Relaxed structures from a DFT study of an adlayer of CH on Al/Ir-terminated IrAl(110)

They can include metastable forms and reference structures, such as a clean host or a free molecule. Learned potentials proposed many of the starting structures, and made any amorphous part.

A slab (Al32C8H8Ir32), relaxed in rev-vdW-DF2 with the first 32 atoms held:
80
Lattice="10.4141 0 0 -3.4714 9.8185 0 0 0 22.5" pbc="T T F"
Ir 0.868 1.227 6
Al 3.471 1.227 6
Ir 6.075 1.227 6
Al 8.678 1.227 6
Al 0 3.682 6
Ir 2.603 3.682 6
Al 5.207 3.682 6
Ir 7.81 3.682 6
Ir -0.868 6.136 6
Al 1.736 6.136 6
Ir 4.339 6.136 6
Al 6.943 6.136 6
Al -1.736 8.591 6
Ir 0.868 8.591 6
Al 3.471 8.591 6
Ir 6.075 8.591 6
Al 0 0 8.126
Ir 2.603 0 8.126
Al 5.207 0 8.126
Ir 7.81 0 8.126
Ir -0.868 2.455 8.126
Al 1.736 2.455 8.126
Ir 4.339 2.455 8.126
Al 6.943 2.455 8.126
Al -1.736 4.909 8.126
Ir 0.868 4.909 8.126
Al 3.471 4.909 8.126
Ir 6.075 4.909 8.126
Ir -2.603 7.364 8.126
Al 0 7.364 8.126
Ir 2.603 7.364 8.126
Al 5.207 7.364 8.126
Ir 6.102 1.235 10.22
Al 8.713 1.203 10.201
Al -0.027 3.68 10.227
Al 5.193 3.692 10.228
Ir 7.812 3.654 10.22
Ir -0.841 6.14 10.201
Al 1.739 6.134 10.23
Ir 0.874 8.565 10.202
Al 3.464 8.617 10.227
Ir 0.921 1.191 10.299
Al 3.522 1.217 10.257
Ir 2.587 3.687 10.299
Al 6.969 6.093 10.257
Ir 4.329 6.151 10.299
Al -1.717 8.578 10.259
Ir 6.127 8.553 10.299
Ir -0.829 2.494 12.317
Ir 0.721 4.852 12.333
Ir 2.608 7.522 12.333
Ir 4.315 9.768 12.317
Al 1.815 2.412 12.386
Ir 4.553 2.378 12.404
Al 7.089 2.351 12.419
Ir 6.218 4.734 12.404
Ir -2.376 7.132 12.404
Al 0.139 7.265 12.397
Al 5.274 7.304 12.386
Ir -0.574 9.681 12.404
Al 10.325 0.063 12.515
Al 3.233 5.078 12.516
Al 5.553 0.357 13.224
Al 8.456 4.464 13.224
C -2.212 8.928 13.524
C 3.074 1.53 13.619
C 4.57 4.132 13.562
C -0.852 5.968 13.586
C 6.525 6.41 13.619
C 1.031 8.632 13.587
C 0.509 3.278 13.66
C 4.022 8.245 13.659
H 4.693 4.045 14.649
H -0.61 6.305 14.607
H 0.794 8.289 14.606
H -2.024 8.794 14.599
H 3.108 1.489 14.714
H 6.576 6.392 14.714
H 0.447 3.359 14.752
H 3.924 8.276 14.751

A slab (Al32C10H10Ir32), relaxed in rev-vdW-DF2 with the first 32 atoms held:
84
Lattice="10.4141 0 0 -3.4714 9.8185 0 0 0 22.5" pbc="T T F"
Ir 0.868 1.227 6
Al 3.471 1.227 6
Ir 6.075 1.227 6
Al 8.678 1.227 6
Al 0 3.682 6
Ir 2.603 3.682 6
Al 5.207 3.682 6
Ir 7.81 3.682 6
Ir -0.868 6.136 6
Al 1.736 6.136 6
Ir 4.339 6.136 6
Al 6.943 6.136 6
Al -1.736 8.591 6
Ir 0.868 8.591 6
Al 3.471 8.591 6
Ir 6.075 8.591 6
Al 0 0 8.126
Ir 2.603 0 8.126
Al 5.207 0 8.126
Ir 7.81 0 8.126
Ir -0.868 2.455 8.126
Al 1.736 2.455 8.126
Ir 4.339 2.455 8.126
Al 6.943 2.455 8.126
Al -1.736 4.909 8.126
Ir 0.868 4.909 8.126
Al 3.471 4.909 8.126
Ir 6.075 4.909 8.126
Ir -2.603 7.364 8.126
Al 0 7.364 8.126
Ir 2.603 7.364 8.126
Al 5.207 7.364 8.126
Ir 0.868 1.228 10.217
Al 3.454 1.24 10.233
Al 8.673 1.202 10.221
Al 0.018 3.669 10.232
Ir 2.603 3.681 10.217
Al 5.213 3.708 10.219
Ir 4.341 6.138 10.222
Al 6.967 6.119 10.191
Al 1.758 6.15 10.221
Al -1.758 8.576 10.219
Al 3.446 8.609 10.191
Ir 6.074 8.589 10.222
Ir 6.038 1.26 10.344
Ir 7.848 3.65 10.344
Ir -0.825 6.112 10.344
Ir 0.824 8.615 10.344
Ir 2.299 0.033 12.38
Al 5.107 0.071 12.444
Ir -0.726 2.188 12.383
Al 1.744 2.448 12.406
Ir 4.207 2.73 12.38
Al -1.637 4.839 12.443
Ir 1.167 4.864 12.383
Ir 6.02 5.041 12.379
Ir 2.747 7.352 12.377
Al 5.207 7.363 12.375
Ir 7.668 7.371 12.379
Ir 4.398 9.687 12.377
Al 6.944 2.455 12.479
Al 0 7.363 12.479
Al 3.768 5.327 13.186
Al 6.647 9.399 13.187
C 3.781 1.008 13.492
C -0.318 3.906 13.505
C 0.776 1.096 13.586
C 8.218 1.512 13.64
C 5.672 3.399 13.644
C 2.696 3.812 13.586
C 7.489 5.75 13.635
C 1.313 6.476 13.64
C -1.314 8.247 13.644
C 2.923 8.979 13.631
H 3.595 1.139 14.567
H 1.021 1.438 14.604
H 2.457 3.469 14.605
H -0.134 3.776 14.58
H 8.354 1.423 14.726
H 5.537 3.49 14.729
H 7.419 5.8 14.727
H 1.443 6.377 14.725
H -1.445 8.345 14.729
H 3 8.924 14.722

A slab (Al32C10H10Ir32), relaxed in rev-vdW-DF2 with the first 32 atoms held:
84
Lattice="10.4141 0 0 -3.4714 9.8185 0 0 0 22.5" pbc="T T F"
Ir 0.868 1.227 6
Al 3.471 1.227 6
Ir 6.075 1.227 6
Al 8.678 1.227 6
Al 0 3.682 6
Ir 2.603 3.682 6
Al 5.207 3.682 6
Ir 7.81 3.682 6
Ir -0.868 6.136 6
Al 1.736 6.136 6
Ir 4.339 6.136 6
Al 6.943 6.136 6
Al -1.736 8.591 6
Ir 0.868 8.591 6
Al 3.471 8.591 6
Ir 6.075 8.591 6
Al 0 0 8.126
Ir 2.603 0 8.126
Al 5.207 0 8.126
Ir 7.81 0 8.126
Ir -0.868 2.455 8.126
Al 1.736 2.455 8.126
Ir 4.339 2.455 8.126
Al 6.943 2.455 8.126
Al -1.736 4.909 8.126
Ir 0.868 4.909 8.126
Al 3.471 4.909 8.126
Ir 6.075 4.909 8.126
Ir -2.603 7.364 8.126
Al 0 7.364 8.126
Ir 2.603 7.364 8.126
Al 5.207 7.364 8.126
Ir 0.867 1.229 10.217
Al 3.45 1.242 10.229
Al 8.67 1.198 10.214
Al 0.017 3.67 10.237
Ir 2.602 3.682 10.217
Al 5.21 3.707 10.226
Ir 4.337 6.141 10.222
Al 6.97 6.117 10.194
Al 1.76 6.154 10.214
Al -1.758 8.58 10.226
Al 3.448 8.607 10.19
Ir 6.07 8.591 10.222
Ir 6.036 1.258 10.342
Ir 7.847 3.646 10.344
Ir -0.822 6.114 10.344
Ir 0.826 8.618 10.342
Ir 2.315 0.077 12.389
Al 5.106 0.072 12.436
Ir 9.648 2.15 12.374
Al 1.679 2.495 12.409
Ir 4.17 2.701 12.389
Al -1.629 4.834 12.446
Ir 1.189 4.915 12.374
Ir 6.002 5.04 12.374
Ir 2.739 7.373 12.386
Al 5.203 7.367 12.373
Ir 7.662 7.389 12.375
Ir 4.376 9.687 12.386
Al 6.937 2.454 12.476
Al -0.002 7.37 12.476
Al 3.762 5.337 13.19
Al 6.636 9.402 13.192
C -0.28 3.88 13.447
C 3.805 0.991 13.536
C 0.769 1.097 13.586
C 5.657 3.389 13.63
C 2.693 3.818 13.586
C 7.5 5.742 13.619
C -1.311 8.264 13.631
C 2.924 8.978 13.648
C 8.2 1.503 13.656
C 1.316 6.496 13.656
H -0.092 3.747 14.522
H 3.627 1.118 14.612
H 0.997 1.451 14.604
H 2.436 3.486 14.604
H 8.33 1.413 14.743
H 5.523 3.474 14.716
H 7.405 5.809 14.708
H 1.444 6.403 14.743
H -1.435 8.363 14.716
H 2.97 8.946 14.741

A slab (Al32C10H10Ir32), relaxed in rev-vdW-DF2 with the first 32 atoms held:
84
Lattice="10.4141 0 0 -3.4714 9.8185 0 0 0 22.5" pbc="T T F"
Ir 0.868 1.227 6
Al 3.471 1.227 6
Ir 6.075 1.227 6
Al 8.678 1.227 6
Al 0 3.682 6
Ir 2.603 3.682 6
Al 5.207 3.682 6
Ir 7.81 3.682 6
Ir -0.868 6.136 6
Al 1.736 6.136 6
Ir 4.339 6.136 6
Al 6.943 6.136 6
Al -1.736 8.591 6
Ir 0.868 8.591 6
Al 3.471 8.591 6
Ir 6.075 8.591 6
Al 0 0 8.126
Ir 2.603 0 8.126
Al 5.207 0 8.126
Ir 7.81 0 8.126
Ir -0.868 2.455 8.126
Al 1.736 2.455 8.126
Ir 4.339 2.455 8.126
Al 6.943 2.455 8.126
Al -1.736 4.909 8.126
Ir 0.868 4.909 8.126
Al 3.471 4.909 8.126
Ir 6.075 4.909 8.126
Ir -2.603 7.364 8.126
Al 0 7.364 8.126
Ir 2.603 7.364 8.126
Al 5.207 7.364 8.126
Al 3.495 1.244 10.216
Ir 6.074 1.231 10.222
Al 8.704 1.209 10.193
Al -0.023 3.669 10.224
Al 5.183 3.699 10.191
Ir 7.807 3.682 10.221
Ir -0.869 6.137 10.217
Al 6.935 6.109 10.217
Al 1.716 6.151 10.23
Al -1.718 8.579 10.234
Ir 0.867 8.592 10.217
Al 3.476 8.617 10.223
Ir 0.913 1.204 10.344
Ir 2.561 3.708 10.343
Ir 4.301 6.168 10.343
Ir 6.112 8.557 10.344
Ir 7.744 0.132 12.377
Ir 4.478 2.456 12.384
Al 6.94 2.457 12.372
Ir 9.4 2.473 12.376
Ir 6.12 4.778 12.383
Ir 0.573 4.97 12.387
Al 3.371 4.981 12.438
Ir -2.487 7.072 12.377
Al -0.033 7.387 12.406
Ir 2.448 7.621 12.385
Al -3.367 9.745 12.443
Ir -0.554 9.806 12.376
Al 1.734 2.458 12.479
Al 5.204 7.364 12.477
Al 5.5 0.425 13.191
Al 8.376 4.492 13.189
C 2.061 5.906 13.52
C -2.03 8.799 13.468
C 9.233 0.835 13.624
C 0.423 3.349 13.636
C 4.659 4.069 13.643
C -0.964 6.006 13.585
C 3.927 8.302 13.636
C 0.959 8.725 13.584
C 3.049 1.579 13.65
C 6.47 6.417 13.65
H -1.846 8.669 14.544
H 1.882 6.034 14.596
H -0.73 6.355 14.603
H 0.707 8.387 14.601
H 9.149 0.894 14.714
H 3.18 1.483 14.736
H 0.294 3.449 14.721
H 4.715 4.03 14.735
H 6.603 6.325 14.736
H 3.79 8.389 14.721

A slab (Al32C10H10Ir32), relaxed in rev-vdW-DF2 with the first 32 atoms held:
84
Lattice="10.4141 0 0 -3.4714 9.8185 0 0 0 22.5" pbc="T T F"
Ir 0.868 1.227 6
Al 3.471 1.227 6
Ir 6.075 1.227 6
Al 8.678 1.227 6
Al 0 3.682 6
Ir 2.603 3.682 6
Al 5.207 3.682 6
Ir 7.81 3.682 6
Ir -0.868 6.136 6
Al 1.736 6.136 6
Ir 4.339 6.136 6
Al 6.943 6.136 6
Al -1.736 8.591 6
Ir 0.868 8.591 6
Al 3.471 8.591 6
Ir 6.075 8.591 6
Al 0 0 8.126
Ir 2.603 0 8.126
Al 5.207 0 8.126
Ir 7.81 0 8.126
Ir -0.868 2.455 8.126
Al 1.736 2.455 8.126
Ir 4.339 2.455 8.126
Al 6.943 2.455 8.126
Al -1.736 4.909 8.126
Ir 0.868 4.909 8.126
Al 3.471 4.909 8.126
Ir 6.075 4.909 8.126
Ir -2.603 7.364 8.126
Al 0 7.364 8.126
Ir 2.603 7.364 8.126
Al 5.207 7.364 8.126
Al 3.48 1.224 10.218
Ir 6.082 1.237 10.217
Al 8.68 1.214 10.203
Al -0.006 3.689 10.218
Al 5.194 3.679 10.203
Ir 7.816 3.69 10.219
Ir -0.861 6.146 10.217
Al 1.738 6.123 10.203
Al 6.951 6.133 10.218
Al -1.749 8.589 10.203
Ir 0.873 8.599 10.219
Al 3.466 8.598 10.218
Ir 0.861 1.218 10.318
Ir 4.333 6.128 10.318
Ir 2.593 3.667 10.388
Ir 6.064 8.576 10.388
Ir 7.598 0.123 12.388
Ir 4.527 2.295 12.388
Al 6.997 2.532 12.418
Ir 9.42 2.551 12.356
Ir 6.207 4.822 12.356
Ir 0.655 5.033 12.388
Ir -2.416 7.205 12.388
Al 0.055 7.441 12.418
Ir 2.477 7.46 12.356
Ir -0.735 9.732 12.356
Al 1.735 2.454 12.506
Al 3.458 4.891 12.47
Al 5.206 7.363 12.506
Al 6.93 9.8 12.47
Al 8.46 4.6 13.186
Al 1.517 9.509 13.186
C 9.104 0.908 13.594
C 6.061 1.207 13.603
C 3.043 1.531 13.63
C 0.429 3.38 13.63
C 4.764 3.977 13.594
C 2.162 5.817 13.594
C -0.882 6.117 13.603
C 6.515 6.44 13.63
C 3.9 8.288 13.63
C -2.179 8.886 13.594
H 6.297 1.542 14.628
H -0.645 6.451 14.628
H 8.946 1.014 14.674
H 3.196 1.446 14.714
H 0.298 3.496 14.714
H 4.917 3.863 14.674
H 2.003 5.923 14.674
H 6.669 6.355 14.714
H 3.769 8.405 14.714
H -2.026 8.772 14.674

A slab (Al32C11H11Ir32), relaxed in rev-vdW-DF2 with the first 32 atoms held:
86
Lattice="10.4141 0 0 -3.4714 9.8185 0 0 0 22.5" pbc="T T F"
Ir 0.868 1.227 6
Al 3.471 1.227 6
Ir 6.075 1.227 6
Al 8.678 1.227 6
Al 0 3.682 6
Ir 2.603 3.682 6
Al 5.207 3.682 6
Ir 7.81 3.682 6
Ir -0.868 6.136 6
Al 1.736 6.136 6
Ir 4.339 6.136 6
Al 6.943 6.136 6
Al -1.736 8.591 6
Ir 0.868 8.591 6
Al 3.471 8.591 6
Ir 6.075 8.591 6
Al 0 0 8.126
Ir 2.603 0 8.126
Al 5.207 0 8.126
Ir 7.81 0 8.126
Ir -0.868 2.455 8.126
Al 1.736 2.455 8.126
Ir 4.339 2.455 8.126
Al 6.943 2.455 8.126
Al -1.736 4.909 8.126
Ir 0.868 4.909 8.126
Al 3.471 4.909 8.126
Ir 6.075 4.909 8.126
Ir -2.603 7.364 8.126
Al 0 7.364 8.126
Ir 2.603 7.364 8.126
Al 5.207 7.364 8.126
Al 3.45 1.231 10.195
Ir 6.076 1.229 10.228
Al 8.677 1.22 10.222
Al 0.013 3.699 10.216
Al 5.201 3.678 10.223
Ir 7.806 3.675 10.221
Ir -0.868 6.137 10.205
Al 1.737 6.14 10.212
Al 6.955 6.154 10.216
Al -1.733 8.594 10.212
Ir 0.863 8.585 10.205
Al 3.482 8.573 10.196
Ir 0.839 1.254 10.345
Ir 4.374 6.118 10.345
Ir 2.606 3.691 10.384
Ir 6.083 8.597 10.384
Ir 7.611 0.019 12.386
Ir 4.423 2.272 12.386
Ir 9.393 2.599 12.368
Ir 6.264 4.815 12.368
Al -1.673 4.996 12.38
Ir 0.741 5.133 12.394
Ir -2.351 7.318 12.395
Ir 2.494 7.415 12.352
Ir -0.783 9.732 12.352
Al 1.632 9.672 12.387
Al 10.396 0.016 12.499
Al 6.893 2.385 12.517
Al 1.699 2.49 12.476
Al 3.493 4.897 12.499
Al 5.253 7.341 12.476
Al 0.29 7.774 13.326
C 7.836 3.717 13.526
C 9.08 0.933 13.574
C 5.952 1.054 13.591
C 2.966 1.538 13.625
C 0.43 3.441 13.586
C 4.797 3.962 13.573
C -0.77 6.275 13.645
C 6.571 6.462 13.588
C 3.933 8.218 13.625
C 2.203 5.827 13.656
C -2.183 8.929 13.657
H 8.846 1.1 14.633
H 5.032 3.797 14.632
H 7.859 3.751 14.621
H -1.073 5.846 14.61
H 5.993 1.112 14.684
H 3.13 1.414 14.702
H 0.213 3.584 14.653
H 2.072 5.913 14.743
H 6.778 6.305 14.654
H 3.761 8.332 14.702
H -2.058 8.834 14.743

A slab (Al32C11H11Ir32), relaxed in rev-vdW-DF2 with the first 32 atoms held:
86
Lattice="10.4141 0 0 -3.4714 9.8185 0 0 0 22.5" pbc="T T F"
Ir 0.868 1.227 6
Al 3.471 1.227 6
Ir 6.075 1.227 6
Al 8.678 1.227 6
Al 0 3.682 6
Ir 2.603 3.682 6
Al 5.207 3.682 6
Ir 7.81 3.682 6
Ir -0.868 6.136 6
Al 1.736 6.136 6
Ir 4.339 6.136 6
Al 6.943 6.136 6
Al -1.736 8.591 6
Ir 0.868 8.591 6
Al 3.471 8.591 6
Ir 6.075 8.591 6
Al 0 0 8.126
Ir 2.603 0 8.126
Al 5.207 0 8.126
Ir 7.81 0 8.126
Ir -0.868 2.455 8.126
Al 1.736 2.455 8.126
Ir 4.339 2.455 8.126
Al 6.943 2.455 8.126
Al -1.736 4.909 8.126
Ir 0.868 4.909 8.126
Al 3.471 4.909 8.126
Ir 6.075 4.909 8.126
Ir -2.603 7.364 8.126
Al 0 7.364 8.126
Ir 2.603 7.364 8.126
Al 5.207 7.364 8.126
Ir 0.868 1.227 10.206
Al 3.459 1.21 10.216
Al 8.677 1.224 10.212
Al -0.013 3.665 10.216
Ir 2.608 3.689 10.221
Al 5.213 3.686 10.222
Al 1.737 6.144 10.222
Ir 4.338 6.135 10.228
Al 6.964 6.133 10.195
Al -1.739 8.588 10.212
Al 3.461 8.61 10.195
Ir 6.079 8.597 10.205
Ir 6.04 1.246 10.345
Ir -0.839 6.11 10.345
Ir 7.808 3.672 10.384
Ir 0.859 8.586 10.383
Ir 2.349 0.045 12.394
Ir -0.74 2.23 12.394
Al 1.675 2.367 12.382
Ir 4.153 2.554 12.367
Ir 1.022 4.765 12.368
Ir 5.99 5.09 12.386
Ir 2.802 7.345 12.386
Ir 7.725 7.449 12.352
Al 5.31 7.51 12.388
Ir 4.448 9.767 12.352
Al 5.161 0.023 12.476
Al 6.922 2.466 12.499
Al -1.699 4.873 12.476
Al 3.521 4.98 12.517
Al 0.018 7.348 12.498
Al 6.653 9.408 13.325
C 2.578 3.647 13.527
C 3.842 0.904 13.585
C 0.77 1.088 13.644
C 5.619 3.401 13.575
C -0.43 3.923 13.586
C 7.448 5.825 13.625
C 4.462 6.311 13.592
C 1.334 6.431 13.574
C 3.009 8.964 13.625
C 8.211 1.536 13.656
C -1.289 8.253 13.656
H 1.073 1.517 14.61
H 2.555 3.615 14.622
H 5.384 3.567 14.634
H 1.568 6.265 14.633
H 3.635 1.06 14.651
H 8.342 1.45 14.742
H -0.214 3.781 14.653
H 7.283 5.949 14.701
H 4.419 6.25 14.685
H -1.414 8.348 14.742
H 3.181 8.851 14.701

A slab (Al32C11H11Ir32), relaxed in rev-vdW-DF2 with the first 32 atoms held:
86
Lattice="10.4141 0 0 -3.4714 9.8185 0 0 0 22.5" pbc="T T F"
Ir 0.868 1.227 6
Al 3.471 1.227 6
Ir 6.075 1.227 6
Al 8.678 1.227 6
Al 0 3.682 6
Ir 2.603 3.682 6
Al 5.207 3.682 6
Ir 7.81 3.682 6
Ir -0.868 6.136 6
Al 1.736 6.136 6
Ir 4.339 6.136 6
Al 6.943 6.136 6
Al -1.736 8.591 6
Ir 0.868 8.591 6
Al 3.471 8.591 6
Ir 6.075 8.591 6
Al 0 0 8.126
Ir 2.603 0 8.126
Al 5.207 0 8.126
Ir 7.81 0 8.126
Ir -0.868 2.455 8.126
Al 1.736 2.455 8.126
Ir 4.339 2.455 8.126
Al 6.943 2.455 8.126
Al -1.736 4.909 8.126
Ir 0.868 4.909 8.126
Al 3.471 4.909 8.126
Ir 6.075 4.909 8.126
Ir -2.603 7.364 8.126
Al 0 7.364 8.126
Ir 2.603 7.364 8.126
Al 5.207 7.364 8.126
Al 3.458 1.211 10.216
Ir 6.079 1.234 10.22
Al 8.684 1.231 10.223
Al 0.021 3.678 10.196
Al 5.208 3.689 10.222
Ir 7.809 3.68 10.228
Ir -0.864 6.143 10.205
Al 1.732 6.134 10.212
Al 6.931 6.155 10.195
Al -1.738 8.588 10.212
Ir 0.867 8.591 10.206
Al 3.459 8.573 10.216
Ir 2.632 3.656 10.345
Ir 6.04 8.609 10.345
Ir 0.865 1.218 10.384
Ir 4.33 6.131 10.384
Ir 7.619 0.092 12.367
Ir 4.493 2.311 12.368
Ir 9.462 2.637 12.387
Ir 6.273 4.888 12.386
Ir 0.783 4.998 12.352
Al -1.633 5.055 12.386
Ir -2.496 7.312 12.352
Ir 2.35 7.41 12.395
Ir -0.742 9.595 12.395
Al 1.671 9.732 12.38
Al 10.393 0.011 12.5
Al 1.771 2.42 12.476
Al 6.993 2.522 12.518
Al 3.489 4.894 12.499
Al 5.16 7.386 12.476
Al -0.292 6.955 13.325
C 6.049 1.191 13.526
C 9.087 0.947 13.571
C 3.04 1.469 13.585
C 0.505 3.373 13.626
C 7.933 3.855 13.591
C 4.805 3.976 13.575
C 6.48 6.508 13.625
C 3.842 8.264 13.589
C 0.769 8.453 13.645
C 2.183 5.799 13.656
C -2.205 8.9 13.657
H 8.851 1.112 14.63
H 6.022 1.153 14.622
H 5.039 3.81 14.634
H 1.072 8.882 14.61
H 3.257 1.327 14.652
H 0.34 3.498 14.702
H 7.893 3.8 14.684
H 2.058 5.894 14.742
H 6.652 6.394 14.702
H 3.636 8.42 14.656
H -2.072 8.812 14.743

A slab (Al32C11H11Ir32), relaxed in rev-vdW-DF2 with the first 32 atoms held:
86
Lattice="10.4141 0 0 -3.4714 9.8185 0 0 0 22.5" pbc="T T F"
Ir 0.868 1.227 6
Al 3.471 1.227 6
Ir 6.075 1.227 6
Al 8.678 1.227 6
Al 0 3.682 6
Ir 2.603 3.682 6
Al 5.207 3.682 6
Ir 7.81 3.682 6
Ir -0.868 6.136 6
Al 1.736 6.136 6
Ir 4.339 6.136 6
Al 6.943 6.136 6
Al -1.736 8.591 6
Ir 0.868 8.591 6
Al 3.471 8.591 6
Ir 6.075 8.591 6
Al 0 0 8.126
Ir 2.603 0 8.126
Al 5.207 0 8.126
Ir 7.81 0 8.126
Ir -0.868 2.455 8.126
Al 1.736 2.455 8.126
Ir 4.339 2.455 8.126
Al 6.943 2.455 8.126
Al -1.736 4.909 8.126
Ir 0.868 4.909 8.126
Al 3.471 4.909 8.126
Ir 6.075 4.909 8.126
Ir -2.603 7.364 8.126
Al 0 7.364 8.126
Ir 2.603 7.364 8.126
Al 5.207 7.364 8.126
Al 3.484 1.245 10.216
Ir 6.075 1.228 10.207
Al 8.68 1.231 10.212
Al 0.011 3.663 10.195
Al 5.21 3.685 10.212
Ir 7.806 3.676 10.205
Ir -0.866 6.138 10.228
Al 1.735 6.13 10.222
Al 6.922 6.141 10.195
Al -1.741 8.587 10.222
Ir 0.863 8.584 10.22
Al 3.485 8.609 10.216
Ir 0.903 1.209 10.345
Ir 4.311 6.163 10.345
Ir 2.612 3.687 10.384
Ir 6.078 8.601 10.384
Al 5.268 0.087 12.38
Ir 7.683 0.223 12.395
Ir 4.592 2.409 12.395
Ir 9.437 2.506 12.352
Ir 6.161 4.824 12.352
Al 8.575 4.763 12.387
Ir 0.669 4.928 12.386
Ir -2.517 7.183 12.386
Ir 2.452 7.51 12.368
Ir -0.68 9.721 12.367
Al 1.781 2.432 12.475
Al 3.454 4.925 12.499
Al -0.047 7.293 12.517
Al 5.171 7.4 12.476
Al -3.451 9.807 12.5
Al 7.232 2.865 13.326
C 0.893 8.626 13.526
C 6.173 1.366 13.645
C 3.099 1.553 13.587
C 0.462 3.309 13.626
C 2.138 5.843 13.573
C -0.99 5.962 13.591
C 6.438 6.448 13.625
C 3.903 8.35 13.588
C -2.146 8.872 13.575
C 9.145 0.919 13.656
C 4.761 4.019 13.656
H 5.869 0.935 14.609
H 1.903 6.009 14.632
H -1.911 8.706 14.633
H 0.916 8.658 14.622
H 9.014 1.006 14.742
H 3.304 1.397 14.654
H 0.29 3.422 14.702
H 4.886 3.926 14.742
H -0.945 6.024 14.684
H 6.602 6.325 14.702
H 3.688 8.492 14.655

A slab (Al32C12H12Ir32), relaxed in rev-vdW-DF2 with the first 32 atoms held:
88
Lattice="10.4141 0 0 -3.4714 9.8185 0 0 0 22.5" pbc="T T F"
Ir 0.868 1.227 6
Al 3.471 1.227 6
Ir 6.075 1.227 6
Al 8.678 1.227 6
Al 0 3.682 6
Ir 2.603 3.682 6
Al 5.207 3.682 6
Ir 7.81 3.682 6
Ir -0.868 6.136 6
Al 1.736 6.136 6
Ir 4.339 6.136 6
Al 6.943 6.136 6
Al -1.736 8.591 6
Ir 0.868 8.591 6
Al 3.471 8.591 6
Ir 6.075 8.591 6
Al 0 0 8.126
Ir 2.603 0 8.126
Al 5.207 0 8.126
Ir 7.81 0 8.126
Ir -0.868 2.455 8.126
Al 1.736 2.455 8.126
Ir 4.339 2.455 8.126
Al 6.943 2.455 8.126
Al -1.736 4.909 8.126
Ir 0.868 4.909 8.126
Al 3.471 4.909 8.126
Ir 6.075 4.909 8.126
Ir -2.603 7.364 8.126
Al 0 7.364 8.126
Ir 2.603 7.364 8.126
Al 5.207 7.364 8.126
Al 3.45 1.242 10.21
Ir 6.074 1.226 10.202
Al 8.701 1.211 10.209
Al 0.022 3.667 10.21
Al 5.185 3.698 10.209
Ir 7.811 3.683 10.201
Ir -0.867 6.137 10.205
Al 1.757 6.122 10.211
Al 6.921 6.152 10.21
Al -1.756 8.606 10.211
Ir 0.868 8.591 10.205
Al 3.493 8.576 10.21
Ir 0.868 1.227 10.423
Ir 2.604 3.682 10.423
Ir 4.339 6.136 10.423
Ir 6.075 8.591 10.423
Al 5.212 0.005 12.335
Al 6.944 2.456 12.317
Al 8.676 4.905 12.331
Al 0 7.364 12.345
Ir 7.668 0.106 12.404
Ir 4.487 2.354 12.404
Ir 9.4 2.555 12.403
Ir 6.219 4.804 12.403
Ir 0.72 5.011 12.404
Ir -2.459 7.257 12.404
Ir 2.458 7.469 12.402
Ir -0.719 9.717 12.402
Al 1.736 2.454 12.544
Al 3.468 4.911 12.544
Al 5.207 7.364 12.544
Al -3.468 9.816 12.544
C 9.113 0.92 13.642
C 6.085 1.24 13.577
C 3.041 1.533 13.64
C 0.431 3.376 13.641
C 7.806 3.675 13.577
C 4.772 3.989 13.642
C 2.164 5.834 13.64
C -0.874 6.127 13.578
C 6.51 6.441 13.641
C 3.902 8.287 13.64
C 0.875 8.6 13.577
C -2.163 8.894 13.639
H 8.878 1.087 14.7
H 6.082 1.235 14.67
H 3.276 1.365 14.698
H 0.195 3.542 14.699
H 7.807 3.677 14.67
H 5.008 3.823 14.7
H 1.927 6.002 14.698
H -0.871 6.132 14.671
H 6.746 6.274 14.699
H 3.666 8.453 14.698
H 0.873 8.598 14.67
H -1.926 8.727 14.697

A slab (Al32C12H12Ir32), relaxed in rev-vdW-DF2 with the first 32 atoms held:
88
Lattice="10.4141 0 0 -3.4714 9.8185 0 0 0 22.5" pbc="T T F"
Ir 0.868 1.227 6
Al 3.471 1.227 6
Ir 6.075 1.227 6
Al 8.678 1.227 6
Al 0 3.682 6
Ir 2.603 3.682 6
Al 5.207 3.682 6
Ir 7.81 3.682 6
Ir -0.868 6.136 6
Al 1.736 6.136 6
Ir 4.339 6.136 6
Al 6.943 6.136 6
Al -1.736 8.591 6
Ir 0.868 8.591 6
Al 3.471 8.591 6
Ir 6.075 8.591 6
Al 0 0 8.126
Ir 2.603 0 8.126
Al 5.207 0 8.126
Ir 7.81 0 8.126
Ir -0.868 2.455 8.126
Al 1.736 2.455 8.126
Ir 4.339 2.455 8.126
Al 6.943 2.455 8.126
Al -1.736 4.909 8.126
Ir 0.868 4.909 8.126
Al 3.471 4.909 8.126
Ir 6.075 4.909 8.126
Ir -2.603 7.364 8.126
Al 0 7.364 8.126
Ir 2.603 7.364 8.126
Al 5.207 7.364 8.126
Al 3.45 1.242 10.21
Ir 6.074 1.227 10.204
Al 8.7 1.212 10.21
Al 0.022 3.666 10.21
Al 5.185 3.697 10.21
Ir 7.81 3.681 10.203
Ir -0.868 6.137 10.203
Al 1.757 6.121 10.21
Al 6.92 6.152 10.21
Al -1.758 8.607 10.21
Ir 0.868 8.591 10.204
Al 3.493 8.576 10.21
Ir 0.868 1.228 10.424
Ir 2.603 3.682 10.424
Ir 4.339 6.137 10.424
Ir 6.075 8.591 10.424
Al 5.207 0 12.338
Al 6.945 2.456 12.333
Al -1.736 4.91 12.327
Al -0.001 7.362 12.332
Ir 7.664 0.104 12.403
Ir 4.486 2.352 12.403
Ir 9.402 2.56 12.404
Ir 6.221 4.807 12.404
Ir 0.721 5.012 12.403
Ir -2.458 7.261 12.403
Ir 2.456 7.466 12.404
Ir -0.722 9.714 12.403
Al 0 0 12.545
Al 1.737 2.454 12.545
Al 3.472 4.909 12.544
Al 5.206 7.365 12.545
C 9.108 0.924 13.64
C 6.077 1.23 13.578
C 3.042 1.531 13.641
C 0.432 3.377 13.642
C 7.814 3.686 13.578
C 4.777 3.986 13.641
C 2.166 5.831 13.641
C -0.87 6.134 13.578
C 6.512 6.442 13.641
C 3.9 8.288 13.64
C 0.865 8.587 13.578
C -2.167 8.896 13.641
H 8.874 1.089 14.698
H 6.076 1.228 14.671
H 3.276 1.366 14.699
H 0.199 3.543 14.701
H 7.812 3.684 14.672
H 5.011 3.82 14.7
H 1.931 5.997 14.7
H -0.869 6.135 14.672
H 6.747 6.275 14.699
H 3.666 8.453 14.699
H 0.866 8.588 14.672
H -1.932 8.73 14.7
